Relaxed structures: RbScF2Cl2

In RbScF2Cl2, a fraction x of the Sc atoms was replaced by Al. Every composition used one cell of 12 atoms with 2 of these sites, and the atoms and the lattice relaxed.

RbScF2Cl2 (P4/mmm), relaxed in r2SCAN (VASP):
{"group": "P4/mmm", "cell": {"a": 4.059, "c": 8.492}, "sites": [["Cl", "2h", 0.5, 0.5, 0.2062], ["F", "2e", 0, 0.5, 0.5], ["Rb", "1a", 0, 0, 0], ["Sc", "1d", 0.5, 0.5, 0.5]]}

RbScF2Cl2 (P4/mmm), relaxed in PBEsol (VASP):
{"group": "P4/mmm", "cell": {"a": 4.041, "c": 8.389}, "sites": [["Cl", "2h", 0.5, 0.5, 0.2044], ["F", "2e", 0, 0.5, 0.5], ["Rb", "1a", 0, 0, 0], ["Sc", "1d", 0.5, 0.5, 0.5]]}

RbScF2Cl2 (P4/mmm), relaxed in SCAN+rVV10 (VASP):
{"group": "P4/mmm", "cell": {"a": 4.034, "c": 8.415}, "sites": [["Cl", "2h", 0.5, 0.5, 0.2047], ["F", "2e", 0, 0.5, 0.5], ["Rb", "1a", 0, 0, 0], ["Sc", "1d", 0.5, 0.5, 0.5]]}

RbScF2Cl2 (P4/mmm), relaxed in HSE03 (VASP):
{"group": "P4/mmm", "cell": {"a": 4.068, "c": 8.541}, "sites": [["Cl", "2h", 0.5, 0.5, 0.2074], ["F", "2e", 0, 0.5, 0.5], ["Rb", "1a", 0, 0, 0], ["Sc", "1d", 0.5, 0.5, 0.5]]}

Rb2ScAlF4Cl4 (I4/mmm), relaxed in PBEsol (VASP):
{"group": "I4/mmm", "cell": {"a": 5.473, "c": 16.644}, "sites": [["Al", "2b", 0, 0, 0.5], ["Cl", "4e", 0, 0, 0.1478], ["Cl", "4e", 0, 0, 0.3606], ["F", "8h", 0.2368, 0.2368, 0.5], ["Rb", "4d", 0, 0.5, 0.25], ["Sc", "2a", 0, 0, 0]]}

Rb2ScAlF4Cl4 (I4/mmm), relaxed in SCAN+rVV10 (VASP):
{"group": "I4/mmm", "cell": {"a": 5.445, "c": 16.746}, "sites": [["Al", "2b", 0, 0, 0.5], ["Cl", "4e", 0, 0, 0.1469], ["Cl", "4e", 0, 0, 0.3613], ["F", "8h", 0.2355, 0.2355, 0.5], ["Rb", "4d", 0, 0.5, 0.25], ["Sc", "2a", 0, 0, 0]]}

Rb2ScAlF4Cl4 (I4/mmm), relaxed in HSE03 (VASP):
{"group": "I4/mmm", "cell": {"a": 5.491, "c": 16.953}, "sites": [["Al", "2b", 0, 0, 0.5], ["Cl", "4e", 0, 0, 0.1459], ["Cl", "4e", 0, 0, 0.3625], ["F", "8h", 0.2353, 0.2353, 0.5], ["Rb", "4d", 0, 0.5, 0.25], ["Sc", "2a", 0, 0, 0]]}

Rb2ScAlF4Cl4 (I4/mmm), relaxed in LDA (SIESTA):
{"group": "I4/mmm", "cell": {"a": 5.411, "c": 16.317}, "sites": [["Al", "2b", 0, 0, 0.5], ["Cl", "4e", 0, 0, 0.1491], ["Cl", "4e", 0, 0, 0.3586], ["F", "8h", 0.2381, 0.2381, 0.5], ["Rb", "4d", 0, 0.5, 0.25], ["Sc", "2a", 0, 0, 0]]}

RbAlF2Cl2 (P4/mmm), relaxed in r2SCAN (VASP):
{"group": "P4/mmm", "cell": {"a": 3.694, "c": 8.399}, "sites": [["Al", "1d", 0.5, 0.5, 0.5], ["Cl", "2h", 0.5, 0.5, 0.2264], ["F", "2e", 0, 0.5, 0.5], ["Rb", "1a", 0, 0, 0]]}

RbAlF2Cl2 (P4/mmm), relaxed in PBEsol (VASP):
{"group": "P4/mmm", "cell": {"a": 3.709, "c": 8.269}, "sites": [["Al", "1d", 0.5, 0.5, 0.5], ["Cl", "2h", 0.5, 0.5, 0.2226], ["F", "2e", 0, 0.5, 0.5], ["Rb", "1a", 0, 0, 0]]}

RbAlF2Cl2 (P4/mmm), relaxed in SCAN+rVV10 (VASP):
{"group": "P4/mmm", "cell": {"a": 3.675, "c": 8.335}, "sites": [["Al", "1d", 0.5, 0.5, 0.5], ["Cl", "2h", 0.5, 0.5, 0.225], ["F", "2e", 0, 0.5, 0.5], ["Rb", "1a", 0, 0, 0]]}

RbAlF2Cl2 (P4/mmm), relaxed in HSE03 (VASP):
{"group": "P4/mmm", "cell": {"a": 3.71, "c": 8.409}, "sites": [["Al", "1d", 0.5, 0.5, 0.5], ["Cl", "2h", 0.5, 0.5, 0.2268], ["F", "2e", 0, 0.5, 0.5], ["Rb", "1a", 0, 0, 0]]}

RbAlF2Cl2 (P4/mmm), relaxed in LDA (SIESTA):
{"group": "P4/mmm", "cell": {"a": 3.671, "c": 8.121}, "sites": [["Al", "1d", 0.5, 0.5, 0.5], ["Cl", "2h", 0.5, 0.5, 0.2187], ["F", "2e", 0, 0.5, 0.5], ["Rb", "1a", 0, 0, 0]]}
